Relaxed structures: P63/mmc Ti2AlC(0001) on Pnma YFeO3(110)

6 cells of Ti2AlC(0001) on 1 of YFeO3(110), with [1-100] along [001]; the film is strained by +2.8% and −0.6% in the plane and −0.5% along its normal. The learned potential PET-MAD placed the film on the substrate, for up to three pairs of terminations. DFT then relaxed up to 6 Å on each side of the interface, with the rest of the substrate held and the rest of the film rigid, and the same atoms of each slab alone.

The interface (12 Al, 12 C, 20 Fe, 60 O, 24 Ti and 20 Y atoms), relaxed in r2SCAN+rVV10:
148
Lattice="5.2531 0 0 0 9.4075 0 0 0 50.4" pbc="T T F"
O 0.61 1.928 7.598
Y 5.139 4.022 7.61
O 2.923 3.968 7.71
O 4.502 6.119 8.055
Fe 0.044 0.779 8.85
Fe 2.839 5.56 8.776
O 0.977 4.454 9.415
Y 2.405 2.622 9.498
O 2.099 7.083 9.547
O 4.369 8.872 9.746
O 1.621 0.537 9.867
O 4.559 2.222 9.943
Y 5.238 6.773 10.034
O 3.607 4.76 10.353
Fe 2.664 8.552 10.732
Fe 5.207 3.838 11.004
O 1.542 2.841 11.559
Y 0.096 0.847 11.747
O 0.545 5.492 11.879
O 3.674 7.247 11.95
O 1.065 8.214 11.995
O 3.186 0.557 12.146
Y 2.707 5.218 12.344
O 4.205 3.188 12.532
Fe 2.627 2.211 13.107
Fe 0 6.915 13.107
O 1.009 1.217 13.731
Y 2.527 8.67 13.915
O 2.045 3.862 14.056
O 4.244 5.559 14.221
O 1.617 6.611 14.241
O 4.672 8.308 14.406
Y 5.154 3.5 14.546
O 3.636 1.546 14.731
Fe 0 0.551 15.355
Fe 2.627 5.255 15.355
O 1.617 8.965 15.979
Y 0.099 7.01 16.163
O 0.582 2.202 16.304
O 3.636 3.899 16.469
O 1.009 4.951 16.489
O 3.208 6.648 16.653
Y 2.726 1.84 16.794
O 4.244 9.293 16.978
Fe 0 3.595 17.603
Fe 2.627 8.299 17.603
O 1.009 7.305 18.227
Y 2.527 5.35 18.411
O 2.045 0.542 18.552
O 4.244 2.24 18.716
O 1.617 3.291 18.736
O 4.672 4.988 18.901
Y 5.154 0.18 19.042
O 3.636 7.633 19.226
Fe 2.627 1.935 19.85
Fe 0 6.639 19.85
O 1.617 5.645 20.474
Y 0.099 3.69 20.659
O 0.582 8.29 20.8
O 3.636 0.58 20.964
O 1.009 1.631 20.984
O 3.208 3.328 21.149
Y 2.726 7.928 21.29
O 4.244 5.974 21.474
Fe 0 0.276 22.098
Fe 2.627 4.979 22.098
O 1.009 3.985 22.722
Y 2.527 2.031 22.906
O 2.045 6.63 23.047
O 4.244 8.327 23.212
O 1.617 9.379 23.232
O 4.672 1.669 23.397
Y 5.154 6.268 23.538
O 3.636 4.314 23.722
Fe 5.242 3.368 24.295
Fe 2.645 7.96 24.344
O 1.59 2.334 24.903
Y 0.111 0.361 25.139
O 0.623 4.959 25.333
O 3.686 6.654 25.446
O 1.003 7.747 25.548
O 3.221 9.392 25.56
O 4.273 2.632 25.909
Y 2.752 4.674 25.962
Fe 2.649 1.665 26.303
Fe 0.076 6.286 26.765
O 1.153 0.762 27.226
Y 2.403 8.226 27.337
O 2.113 3.11 27.613
O 4.347 4.834 27.694
O 1.816 6.12 27.704
Y 5.155 2.856 27.884
O 3.891 0.764 28.058
O 4.356 7.415 28.072
Fe 3.334 5.867 29.067
Y 2.394 1.575 29.218
Fe 4.838 8.798 29.255
O 1.468 8.937 29.577
O 4.663 2.293 30.263
O 2.028 3.632 30.387
Ti 3.777 3.748 31.513
Ti 1.345 5.28 31.47
Ti 3.907 6.993 31.526
Ti 1.277 8.566 31.464
Ti 3.971 0.745 31.628
Ti 1.139 2.397 31.684
C 0.4 6.956 32.602
C 0.391 0.696 32.744
C 0.346 3.877 32.735
C 2.999 5.404 32.682
C 3.014 8.544 32.675
C 2.989 2.276 32.766
Ti 4.754 5.424 33.811
Ti 2.122 6.969 33.793
Ti 4.774 8.514 33.836
Ti 2.136 0.691 33.862
Ti 4.737 2.287 33.92
Ti 2.14 3.866 33.901
Al 3.91 0.708 36.101
Al 1.283 2.276 36.101
Al 3.91 3.843 36.101
Al 1.283 5.411 36.101
Al 3.91 6.979 36.101
Al 1.283 8.547 36.101
Ti 2.15 0.705 38.341
Ti 4.777 2.273 38.341
Ti 2.15 3.841 38.341
Ti 4.777 5.409 38.341
Ti 2.15 6.977 38.341
Ti 4.777 8.545 38.341
C 0.396 0.705 39.479
C 3.022 2.273 39.479
C 0.396 3.841 39.479
C 3.022 5.409 39.479
C 0.396 6.977 39.479
C 3.022 8.545 39.479
Ti 3.895 0.705 40.632
Ti 1.268 2.273 40.632
Ti 3.895 3.841 40.632
Ti 1.268 5.409 40.632
Ti 3.895 6.977 40.632
Ti 1.268 8.544 40.632
Al 2.134 0.706 42.855
Al 4.76 2.274 42.855
Al 2.134 3.842 42.855
Al 4.76 5.41 42.855
Al 2.134 6.978 42.855
Al 4.76 8.546 42.855

The slab of Pnma YFeO3(110) alone (20 Fe, 60 O and 20 Y atoms), relaxed in r2SCAN+rVV10:
100
Lattice="5.2531 0 0 0 9.4075 0 0 0 35.84" pbc="T T F"
O 0.61 1.928 6.791
Y 5.139 4.022 6.803
O 2.923 3.968 6.903
O 4.502 6.119 7.248
Fe 0.044 0.779 8.043
Fe 2.839 5.56 7.969
O 0.977 4.454 8.608
Y 2.405 2.622 8.692
O 2.099 7.083 8.74
O 4.369 8.872 8.94
O 1.621 0.537 9.06
O 4.559 2.222 9.137
Y 5.238 6.773 9.227
O 3.607 4.76 9.546
Fe 2.664 8.552 9.926
Fe 5.207 3.838 10.197
O 1.542 2.841 10.752
Y 0.096 0.847 10.941
O 0.545 5.492 11.073
O 3.674 7.247 11.143
O 1.065 8.214 11.189
O 3.186 0.557 11.34
Y 2.707 5.218 11.538
O 4.205 3.188 11.725
Fe 2.627 2.211 12.3
Fe 0 6.915 12.3
O 1.009 1.217 12.925
Y 2.527 8.67 13.109
O 2.045 3.862 13.25
O 4.244 5.559 13.414
O 1.617 6.611 13.434
O 4.672 8.308 13.599
Y 5.154 3.5 13.74
O 3.636 1.546 13.924
Fe 0 0.551 14.548
Fe 2.627 5.255 14.548
O 1.617 8.965 15.172
Y 0.099 7.01 15.357
O 0.582 2.202 15.498
O 3.636 3.899 15.662
O 1.009 4.951 15.682
O 3.208 6.648 15.847
Y 2.726 1.84 15.988
O 4.244 9.293 16.172
Fe 0 3.595 16.796
Fe 2.627 8.299 16.796
O 1.009 7.305 17.42
Y 2.527 5.35 17.604
O 2.045 0.542 17.745
O 4.244 2.24 17.91
O 1.617 3.291 17.93
O 4.672 4.988 18.095
Y 5.154 0.18 18.235
O 3.636 7.633 18.419
Fe 2.627 1.935 19.044
Fe 0 6.639 19.044
O 1.617 5.645 19.668
Y 0.099 3.69 19.852
O 0.582 8.29 19.993
O 3.636 0.58 20.158
O 1.009 1.631 20.178
O 3.208 3.328 20.342
Y 2.726 7.928 20.483
O 4.244 5.974 20.667
Fe 0 0.276 21.291
Fe 2.627 4.979 21.291
O 1.009 3.985 21.916
Y 2.527 2.031 22.1
O 2.045 6.63 22.241
O 4.244 8.327 22.405
O 1.617 9.379 22.425
O 4.672 1.669 22.59
Y 5.154 6.268 22.731
O 3.636 4.314 22.915
Fe 5.246 3.338 23.542
Fe 2.621 8 23.559
O 1.591 2.333 24.128
Y 0.084 0.325 24.3
O 0.572 4.986 24.497
O 3.677 6.697 24.661
O 1.026 7.712 24.703
O 3.193 0.023 24.806
Y 2.713 4.672 24.925
O 4.19 2.684 25.127
Fe 2.598 1.684 25.665
Fe 0.032 6.385 25.949
O 0.989 0.739 26.335
Y 2.592 8.152 26.631
O 1.939 3.31 26.739
O 4.223 4.965 26.799
O 1.743 6.06 26.903
O 4.701 7.816 27.131
Y 5.033 2.901 27.207
O 3.635 1.036 27.308
Fe 2.67 4.741 27.859
Fe 0.159 9.378 27.908
O 1.824 8.809 28.61
O 0.371 1.645 28.971
O 3.305 3.534 29.046
Y 2.505 1.489 29.088

The strained slab of P63/mmc Ti2AlC(0001) alone (12 Al, 12 C and 24 Ti atoms), relaxed in r2SCAN+rVV10:
48
Lattice="5.2531 0 0 0 9.4075 0 0 0 25.6" pbc="T T F"
Ti 3.833 0.718 7.164
Ti 1.206 2.286 7.164
Ti 3.833 3.853 7.164
Ti 1.206 5.421 7.164
Ti 3.833 6.989 7.164
Ti 1.206 8.557 7.164
C 0.34 0.718 8.261
C 2.966 2.286 8.261
C 0.34 3.853 8.261
C 2.967 5.421 8.261
C 0.34 6.989 8.261
C 2.966 8.557 8.261
Ti 2.095 0.718 9.434
Ti 4.722 2.286 9.434
Ti 2.095 3.854 9.434
Ti 4.722 5.421 9.434
Ti 2.095 6.989 9.434
Ti 4.722 8.557 9.434
Al 3.874 0.719 11.683
Al 1.248 2.287 11.683
Al 3.874 3.854 11.683
Al 1.248 5.422 11.683
Al 3.874 6.99 11.683
Al 1.248 8.558 11.683
Ti 2.115 0.716 13.923
Ti 4.741 2.284 13.923
Ti 2.115 3.852 13.923
Ti 4.741 5.42 13.923
Ti 2.115 6.988 13.923
Ti 4.741 8.556 13.923
C 0.36 0.716 15.062
C 2.987 2.284 15.062
C 0.36 3.852 15.062
C 2.987 5.42 15.062
C 0.36 6.988 15.062
C 2.987 8.556 15.062
Ti 3.859 0.716 16.214
Ti 1.233 2.284 16.214
Ti 3.859 3.852 16.214
Ti 1.233 5.42 16.214
Ti 3.859 6.988 16.214
Ti 1.233 8.556 16.214
Al 2.098 0.717 18.437
Al 4.725 2.285 18.437
Al 2.098 3.853 18.437
Al 4.725 5.421 18.437
Al 2.098 6.989 18.437
Al 4.725 8.556 18.437

The slab of Pnma YFeO3(110) alone (20 Fe, 60 O and 20 Y atoms), relaxed in r2SCAN+rVV10:
100
Lattice="5.2531 0 0 0 9.4075 0 0 0 35.84" pbc="T T F"
O 0.538 9.022 6.637
O 3.393 1.252 7.046
Y 2.548 8.656 7.115
O 3.698 6.58 7.19
Fe 5.028 0.721 7.84
Fe 2.511 5.604 8.126
O 1.206 4.359 8.313
Y 2.589 2.501 8.673
O 1.83 7.228 8.861
O 1.544 0.527 9.058
O 4.782 2.257 9.085
Y 4.962 6.833 9.141
O 4.13 8.871 9.053
O 3.693 4.801 9.423
Fe 0.086 3.873 10.029
Fe 2.529 8.58 10.135
O 1.642 2.903 10.729
Y 0.084 0.934 10.894
O 0.578 5.533 10.944
O 3.618 7.202 11.167
O 0.999 8.287 11.294
O 3.18 0.582 11.368
Y 2.74 5.135 11.517
O 4.251 3.189 11.666
Fe 2.627 2.211 12.301
Fe 0 6.915 12.301
O 1.009 1.217 12.926
Y 2.527 8.67 13.11
O 2.045 3.862 13.251
O 4.244 5.559 13.415
O 1.617 6.611 13.435
O 4.672 8.308 13.6
Y 5.154 3.5 13.741
O 3.636 1.546 13.925
Fe 0 0.551 14.549
Fe 2.627 5.255 14.549
O 1.617 8.965 15.173
Y 0.099 7.01 15.358
O 0.582 2.202 15.498
O 3.636 3.899 15.663
O 1.009 4.951 15.683
O 3.208 6.648 15.848
Y 2.726 1.84 15.989
O 4.244 9.293 16.173
Fe 0 3.595 16.797
Fe 2.627 8.299 16.797
O 1.009 7.305 17.421
Y 2.527 5.35 17.605
O 2.045 0.542 17.746
O 4.244 2.24 17.911
O 1.617 3.291 17.931
O 4.672 4.988 18.095
Y 5.154 0.18 18.236
O 3.636 7.633 18.421
Fe 2.627 1.935 19.045
Fe 0 6.639 19.045
O 1.617 5.645 19.669
Y 0.099 3.69 19.853
O 0.582 8.29 19.994
O 3.636 0.58 20.159
O 1.009 1.631 20.179
O 3.208 3.328 20.343
Y 2.726 7.928 20.484
O 4.244 5.974 20.668
Fe 0 0.276 21.292
Fe 2.627 4.979 21.292
O 1.009 3.985 21.917
Y 2.527 2.031 22.101
O 2.045 6.63 22.242
O 4.244 8.327 22.406
O 1.617 9.379 22.426
O 4.672 1.669 22.591
Y 5.154 6.268 22.732
O 3.636 4.314 22.916
Fe 0.008 3.323 23.524
Fe 2.635 8.025 23.573
O 1.646 2.326 24.175
Y 0.117 0.407 24.332
O 0.571 4.963 24.478
O 3.617 6.624 24.572
O 0.982 7.752 24.707
O 3.233 9.383 24.938
Y 2.708 4.566 24.96
O 4.289 2.628 25.136
Fe 5.149 6.35 25.734
Fe 2.735 1.647 25.866
O 1.05 0.688 26.45
O 2.123 3.28 26.742
Y 2.334 8.102 26.709
O 4.171 4.978 26.828
O 1.512 6.065 26.844
O 4.449 7.706 27.044
Y 5.231 3.022 27.192
O 3.826 1.197 27.539
Fe 5.129 9.333 27.781
Fe 2.441 4.811 28.046
O 1.099 8.323 28.667
O 0.772 4.277 28.827
Y 5.21 6.29 28.764
O 3.186 5.949 29.242

The interface (12 Al, 12 C, 20 Fe, 60 O, 24 Ti and 20 Y atoms), relaxed in r2SCAN+rVV10:
148
Lattice="5.2531 0 0 0 9.4075 0 0 0 48" pbc="T T F"
O 0.61 1.928 6.51
Y 5.139 4.022 6.522
O 2.923 3.968 6.622
O 4.502 6.119 6.967
Fe 2.839 5.56 7.688
Fe 0.044 0.779 7.762
O 0.977 4.454 8.327
Y 2.405 2.622 8.41
O 2.099 7.083 8.459
O 4.369 8.872 8.659
O 1.621 0.537 8.779
O 4.559 2.222 8.855
Y 5.238 6.773 8.946
O 3.607 4.76 9.265
Fe 2.664 8.552 9.645
Fe 5.207 3.838 9.916
O 1.542 2.841 10.471
Y 0.096 0.847 10.659
O 0.545 5.492 10.792
O 3.674 7.247 10.862
O 1.065 8.214 10.908
O 3.186 0.557 11.059
Y 2.707 5.218 11.257
O 4.205 3.188 11.444
Fe 2.627 2.211 12.019
Fe 0 6.915 12.019
O 1.009 1.217 12.643
Y 2.527 8.67 12.828
O 2.045 3.862 12.969
O 4.244 5.559 13.133
O 1.617 6.611 13.153
O 4.672 8.308 13.318
Y 5.154 3.5 13.459
O 3.636 1.546 13.643
Fe 0 0.551 14.267
Fe 2.627 5.255 14.267
O 1.617 8.965 14.891
Y 0.099 7.01 15.075
O 0.582 2.202 15.216
O 3.636 3.899 15.381
O 1.009 4.951 15.401
O 3.208 6.648 15.565
Y 2.726 1.84 15.706
O 4.244 9.293 15.89
Fe 0 3.595 16.515
Fe 2.627 8.299 16.515
O 1.009 7.305 17.139
Y 2.527 5.35 17.323
O 2.045 0.542 17.464
O 4.244 2.24 17.629
O 1.617 3.291 17.649
O 4.672 4.988 17.813
Y 5.154 0.18 17.954
O 3.636 7.633 18.138
Fe 2.627 1.935 18.762
Fe 0 6.639 18.762
O 1.617 5.645 19.387
Y 0.099 3.69 19.571
O 0.582 8.29 19.712
O 3.636 0.58 19.876
O 1.009 1.631 19.896
O 3.208 3.328 20.061
Y 2.726 7.928 20.202
O 4.244 5.974 20.386
Fe 0 0.276 21.01
Fe 2.627 4.979 21.01
O 1.009 3.985 21.634
Y 2.527 2.031 21.819
O 2.045 6.63 21.959
O 4.244 8.327 22.124
O 1.617 9.379 22.144
O 4.672 1.669 22.309
Y 5.154 6.268 22.45
O 3.636 4.314 22.634
Fe 0.001 3.353 23.227
Fe 2.635 7.994 23.255
O 1.603 2.321 23.866
Y 0.131 0.354 24.075
O 0.611 4.97 24.225
O 3.675 6.691 24.373
O 1.041 7.739 24.431
O 3.232 0.001 24.492
Y 2.755 4.662 24.75
O 4.246 2.685 24.814
Fe 2.67 1.665 25.328
Fe 0.035 6.37 25.66
O 1.188 0.681 26.181
Y 2.564 8.123 26.286
O 4.264 5.006 26.521
O 2.1 3.22 26.589
O 1.767 6.049 26.592
Y 5.158 3.033 26.814
O 4.683 7.78 26.827
O 3.869 0.985 26.876
Fe 0.004 9.286 27.72
Fe 2.684 4.993 27.831
Y 2.588 1.586 28.418
O 1.769 8.729 28.468
O 0.485 1.84 28.667
O 3.661 3.498 28.68
Al 1.509 8.161 30.161
Al 4.044 3.986 30.322
Al 1.396 5.224 30.274
Al 3.937 6.584 30.253
Al 0.383 1.895 30.425
Al 4.184 9.148 30.41
Ti 3.167 1.893 32.396
Ti 0.532 0.296 32.534
Ti 0.521 3.545 32.472
Ti 0.478 6.65 32.496
Ti 3.102 5.102 32.564
Ti 3.105 8.127 32.57
C 2.283 0.353 33.636
C 4.894 1.918 33.607
C 2.273 3.477 33.615
C 4.883 5.063 33.661
C 2.235 6.615 33.712
C 4.876 8.185 33.688
Ti 1.4 1.925 34.746
Ti 4.019 0.368 34.778
Ti 4.019 3.468 34.759
Ti 1.372 5.042 34.803
Ti 4.025 6.617 34.826
Ti 1.381 8.196 34.818
Al 0.544 0.351 37.052
Al 3.17 1.919 37.052
Al 0.544 3.487 37.052
Al 3.17 5.055 37.052
Al 0.544 6.623 37.052
Al 3.17 8.191 37.052
Ti 4.035 0.351 39.303
Ti 1.409 1.919 39.303
Ti 4.035 3.487 39.303
Ti 1.409 5.054 39.303
Ti 4.035 6.622 39.303
Ti 1.409 8.19 39.303
C 2.28 0.351 40.445
C 4.907 1.919 40.445
C 2.28 3.486 40.445
C 4.907 5.054 40.445
C 2.28 6.622 40.445
C 4.907 8.19 40.445
Ti 0.527 0.349 41.575
Ti 3.154 1.917 41.575
Ti 0.527 3.485 41.575
Ti 3.154 5.053 41.575
Ti 0.527 6.621 41.575
Ti 3.154 8.189 41.575

The strained slab of P63/mmc Ti2AlC(0001) alone (12 Al, 12 C and 24 Ti atoms), relaxed in r2SCAN+rVV10:
48
Lattice="5.2531 0 0 0 9.4075 0 0 0 25.6" pbc="T T F"
Al 4.08 0.399 7.156
Al 1.454 1.967 7.156
Al 4.08 3.535 7.156
Al 1.454 5.103 7.156
Al 4.08 6.671 7.156
Al 1.454 8.239 7.156
Ti 0.599 0.4 9.363
Ti 3.226 1.967 9.363
Ti 0.599 3.535 9.363
Ti 3.226 5.103 9.363
Ti 0.599 6.671 9.363
Ti 3.226 8.239 9.363
C 2.353 0.4 10.521
C 4.979 1.967 10.521
C 2.353 3.535 10.521
C 4.979 5.103 10.521
C 2.353 6.671 10.521
C 4.979 8.239 10.521
Ti 4.107 0.4 11.646
Ti 1.481 1.967 11.646
Ti 4.107 3.535 11.646
Ti 1.481 5.103 11.646
Ti 4.107 6.671 11.646
Ti 1.481 8.239 11.646
Al 0.62 0.401 13.914
Al 3.247 1.969 13.914
Al 0.62 3.537 13.914
Al 3.247 5.105 13.914
Al 0.62 6.673 13.914
Al 3.247 8.241 13.914
Ti 4.112 0.4 16.164
Ti 1.485 1.968 16.164
Ti 4.112 3.536 16.164
Ti 1.485 5.104 16.164
Ti 4.112 6.672 16.164
Ti 1.485 8.24 16.164
C 2.357 0.4 17.307
C 4.983 1.968 17.307
C 2.357 3.536 17.307
C 4.983 5.104 17.307
C 2.357 6.672 17.307
C 4.983 8.24 17.307
Ti 0.604 0.399 18.437
Ti 3.23 1.967 18.437
Ti 0.604 3.535 18.437
Ti 3.23 5.103 18.437
Ti 0.604 6.671 18.437
Ti 3.23 8.239 18.437
